Relaxed surfaces of Ni4Al3Si (Im-3m)

Miller indices refer to the conventional cell with roughly a = 5.7 Å. A slab's termination, or an adsorbate's site, needn't be the most stable one. Unless it was free, the lattice is the bulk crystal's, which may come from another functional.

A (110) slab (9 Al, 12 Ni and 3 Si atoms), relaxed in r2SCAN with the first 8 atoms held:
24
Lattice="4.9154 0 0 -1.6385 4.6343 0 0 0 24.0136" pbc="T T F"
Si 0 0 11.003
Ni 2.458 0 11.003
Ni -0.819 2.317 11.003
Al 1.638 2.317 11.003
Ni 0.819 1.159 13.01
Al 3.277 1.159 13.01
Al 0 3.476 13.01
Ni 2.458 3.476 13.01
Al 0 0 6.893
Ni 2.458 0 7.041
Ni -0.819 2.317 7.041
Si 1.638 2.317 7.037
Ni 0.801 1.132 9.038
Al 3.261 1.17 8.971
Al 0.016 3.465 8.971
Ni 2.476 3.502 9.038
Al 0 0 15.029
Ni 2.458 0 15.013
Ni -0.819 2.317 15.013
Si 1.638 2.317 14.986
Ni 0.867 1.226 16.864
Ni 2.41 3.408 16.864
Al 3.313 1.133 17.152
Al -0.036 3.501 17.152

A (211) slab (15 Al, 20 Ni and 5 Si atoms), relaxed in r2SCAN:
40
Lattice="4.9154 0 0 0 8.0269 0 0 0 25.5658" pbc="T T F"
Al 1.594 1.996 7.026
Ni 4.031 2.124 7.235
Al 4.872 8.025 7.992
Ni 2.423 3.957 8.225
Si 4.911 3.989 8.193
Ni 2.408 0.074 8.316
Al 3.31 6.007 9.122
Ni 0.863 6.021 9.204
Ni 0.8 1.967 9.398
Al 3.259 2.01 9.395
Ni 4.114 7.974 10.427
Al 1.614 4.026 10.459
Ni 4.071 4.037 10.513
Si 1.626 7.995 10.469
Al 4.894 1.993 11.635
Al 0.009 6.021 11.602
Ni 2.463 6.026 11.578
Ni 2.428 2.015 11.663
Ni 0.819 4.023 12.783
Si 3.277 4.033 12.783
Ni 0.819 8.012 12.783
Al 3.277 8.008 12.783
Al 1.66 1.993 13.931
Ni 4.126 2.015 13.902
Al 1.629 6.021 13.963
Ni 4.091 6.026 13.988
Al 0.025 4.026 15.107
Ni 2.483 4.037 15.053
Si 0.012 7.995 15.097
Ni 2.44 7.974 15.139
Ni 0.838 1.967 16.167
Al 3.295 2.01 16.171
Ni 0.776 6.021 16.362
Al 3.244 6.007 16.444
Ni 4.145 0.074 17.25
Ni 4.131 3.957 17.341
Si 1.643 3.989 17.373
Al 1.682 8.025 17.574
Ni 2.523 2.124 18.331
Al 0.045 1.996 18.539

A (321) slab (21 Al, 28 Ni and 7 Si atoms), relaxed in r2SCAN with the first 24 atoms held:
56
Lattice="4.9154 0 0 -1.6385 12.2613 0 0 0 25.357" pbc="T T F"
Si 0 2.627 10.782
Ni 2.458 2.627 10.782
Ni -0.819 8.758 10.782
Al 1.638 8.758 10.782
Ni 0.819 0.438 11.541
Al 3.277 0.438 11.541
Al 0 6.569 11.541
Ni 2.458 6.569 11.541
Ni 0.819 4.379 12.299
Al 3.277 4.379 12.299
Si 0 10.51 12.299
Ni 2.458 10.51 12.299
Al 1.638 2.19 13.058
Ni 4.096 2.19 13.058
Ni 0.819 8.32 13.058
Al 3.277 8.32 13.058
Al 0 0 13.816
Ni 2.458 0 13.816
Ni -0.819 6.131 13.816
Si 1.638 6.131 13.816
Al 0 3.941 14.575
Ni 2.458 3.941 14.575
Ni -0.819 10.072 14.575
Al 1.638 10.072 14.575
Al -0.014 1.259 7.039
Ni 2.423 1.081 7.202
Ni -0.851 11.326 7.83
Si 1.631 11.316 7.802
Al 3.234 3.056 8.365
Al -0.004 9.143 8.398
Ni 2.454 9.203 8.547
Ni 0.773 2.948 8.658
Al 1.623 0.821 9.318
Ni 4.082 0.874 9.347
Si 3.279 7.041 9.296
Ni 0.822 7.075 9.318
Ni 4.141 4.813 9.938
Al 1.677 4.858 9.853
Al 3.256 10.925 10.021
Ni 0.795 10.917 10.1
Ni 0.817 1.77 15.321
Si 3.274 1.76 15.286
Ni 2.407 7.875 15.411
Al -0.039 7.854 15.495
Ni 0.858 5.648 15.928
Al 0.013 11.852 16.039
Ni 2.468 11.883 16.022
Al 3.302 5.675 16.22
Ni 4.06 3.377 16.73
Ni 0.828 9.707 16.791
Si 3.256 9.669 16.822
Al 1.609 3.57 16.987
Ni 2.52 1.35 17.414
Al 0.06 1.335 17.753
Ni -0.786 11.337 18.111
Al 1.653 11.443 18.324

A (110) slab (9 Al, 12 Ni and 3 Si atoms), relaxed in RPBE with the first 12 atoms held:
24
Lattice="5.0068 0 0 -1.6689 4.7204 0 0 0 24.2" pbc="T T F"
Al 0 0 5.649
Ni 2.503 0 5.769
Ni -0.834 2.36 5.769
Si 1.669 2.36 5.788
Al 3.321 1.192 7.747
Al 0.017 3.528 7.747
Ni 0.816 1.154 7.836
Ni 2.522 3.567 7.836
Si 0 0 9.828
Ni 2.503 0 9.828
Ni -0.834 2.36 9.828
Al 1.669 2.36 9.828
Ni 0.833 1.179 11.872
Al 3.337 1.181 11.874
Al 0.001 3.54 11.874
Ni 2.504 3.542 11.872
Al 0 0 13.935
Ni 2.503 0 13.907
Ni -0.834 2.36 13.907
Si 1.669 2.36 13.892
Ni 0.884 1.25 15.813
Ni 2.454 3.471 15.813
Al 3.377 1.153 16.092
Al -0.039 3.568 16.092

A (110) slab with Cl added as an adsorbate (27 Al, 1 Cl, 36 Ni and 9 Si atoms), relaxed in RPBE with the first 36 atoms held:
73
Lattice="-6.6757 4.7204 0 -1.6689 -9.4408 0 0 0 24.2" pbc="T T F"
Al -1.708 -5.873 5.609
Al -4.968 -3.568 5.609
Al -3.377 -1.153 5.609
Al -6.637 1.153 5.609
Al -1.63 1.153 5.609
Al -5.045 3.568 5.609
Ni -4.221 -5.97 5.887
Ni -7.461 -3.471 5.887
Ni -2.454 -3.471 5.887
Ni -5.89 -1.25 5.887
Ni -0.884 -1.25 5.887
Ni -4.123 1.25 5.887
Ni -2.503 -7.081 7.794
Ni -5.841 -4.72 7.794
Al -3.338 -4.72 7.765
Ni -0.834 -4.72 7.794
Si -6.676 -2.36 7.808
Ni -4.172 -2.36 7.794
Si -1.669 -2.36 7.808
Al -5.007 0 7.765
Ni -2.503 0 7.794
Al 0 0 7.765
Ni -5.841 2.36 7.794
Si -3.338 2.36 7.808
Ni -4.172 -5.901 9.828
Al -1.669 -5.901 9.828
Ni -7.51 -3.54 9.828
Al -5.007 -3.54 9.828
Ni -2.503 -3.54 9.828
Ni -5.841 -1.18 9.828
Al -3.338 -1.18 9.828
Ni -0.834 -1.18 9.828
Al -6.676 1.18 9.828
Ni -4.172 1.18 9.828
Al -1.669 1.18 9.828
Al -5.007 3.54 9.828
Si -3.336 -4.72 11.845
Si -5.006 -0.002 11.845
Ni -2.502 -7.098 11.884
Ni -5.857 -4.726 11.885
Al -6.684 -2.375 11.88
Ni -4.171 -2.361 11.871
Al -1.658 -2.347 11.88
Ni -7.509 -0.001 11.871
Ni -2.486 0.004 11.884
Ni -5.841 2.377 11.885
Al -3.337 2.36 11.857
Si -6.675 4.72 11.895
Ni -4.141 -5.86 13.824
Ni -2.527 -3.578 13.842
Ni -5.814 -1.145 13.842
Ni -4.199 1.137 13.824
Al -1.642 -5.912 13.931
Al -5.023 -3.521 13.932
Al -3.318 -1.202 13.931
Al -6.699 1.189 13.932
Ni -7.542 -3.588 13.956
Ni -0.8 -1.134 13.956
Al -1.698 1.2 13.961
Al -4.975 3.518 13.963
Ni -2.487 -7.052 15.886
Ni -5.814 -4.697 15.886
Ni -4.17 -2.361 15.916
Si -1.692 -2.396 15.898
Si -6.65 -2.327 15.898
Ni -7.508 -0.002 15.916
Ni -2.525 -0.025 15.886
Ni -5.855 2.326 15.886
Si -3.335 2.358 15.9
Al -3.336 -4.722 16.051
Al -5.005 -0.001 16.051
Al 0.001 0 16.316
Cl -6.657 4.707 18.501

A (110) slab with Cl added as an adsorbate (27 Al, 1 Cl, 36 Ni and 9 Si atoms), relaxed in RPBE with the first 36 atoms held:
73
Lattice="-6.6757 4.7204 0 -1.6689 -9.4408 0 0 0 24.2" pbc="T T F"
Al -3.338 -4.72 5.649
Al -5.007 0 5.649
Al 0 0 5.649
Ni -2.503 -7.081 5.769
Ni -5.841 -4.72 5.769
Ni -0.834 -4.72 5.769
Si -6.676 -2.36 5.788
Ni -4.172 -2.36 5.769
Si -1.669 -2.36 5.788
Ni -2.503 0 5.769
Ni -5.841 2.36 5.769
Si -3.338 2.36 5.788
Al -1.652 -5.913 7.747
Al -5.024 -3.528 7.747
Al -3.321 -1.192 7.747
Al -6.693 1.192 7.747
Al -1.686 1.192 7.747
Al -4.99 3.528 7.747
Ni -4.154 -5.874 7.836
Ni -7.529 -3.567 7.836
Ni -2.522 -3.567 7.836
Ni -5.823 -1.154 7.836
Ni -0.816 -1.154 7.836
Ni -4.191 1.154 7.836
Ni -2.503 -7.081 9.828
Ni -5.841 -4.72 9.828
Si -3.338 -4.72 9.828
Ni -0.834 -4.72 9.828
Al -6.676 -2.36 9.828
Ni -4.172 -2.36 9.828
Al -1.669 -2.36 9.828
Si -5.007 0 9.828
Ni -2.503 0 9.828
Si 0 0 9.828
Ni -5.841 2.36 9.828
Al -3.338 2.36 9.828
Al -6.66 -5.897 11.891
Ni -4.162 -5.893 11.878
Al -1.662 -5.905 11.866
Ni -7.513 -3.55 11.861
Ni -2.507 -3.553 11.878
Al -5.008 -3.54 11.891
Ni -5.833 -1.174 11.861
Al -3.336 -1.197 11.89
Ni -0.825 -1.173 11.864
Al -6.674 1.184 11.864
Ni -4.175 1.169 11.864
Al -1.672 1.177 11.863
Ni -2.498 -7.095 13.877
Si -6.682 -2.355 13.875
Si -1.66 -2.36 13.871
Ni -7.495 -0.001 13.877
Al -4.993 -0.01 13.923
Ni -2.488 -0.001 13.898
Ni -5.835 2.346 13.899
Si -3.336 2.351 13.871
Al -6.662 4.71 13.924
Ni -5.814 -4.699 13.964
Al -3.323 -4.731 13.954
Ni -4.184 -2.393 13.963
Ni -4.221 -6.011 15.783
Ni -7.436 -3.477 15.781
Ni -2.416 -3.458 15.784
Ni -5.876 -1.27 15.781
Ni -0.871 -1.263 15.798
Ni -4.107 1.24 15.798
Al -3.271 -8.298 16.091
Al -1.692 -5.884 16.074
Al -3.354 -1.141 16.078
Al -6.619 1.129 16.092
Al -5.049 3.542 16.078
Al -4.95 -3.58 16.422
Cl -4.805 -3.686 18.608
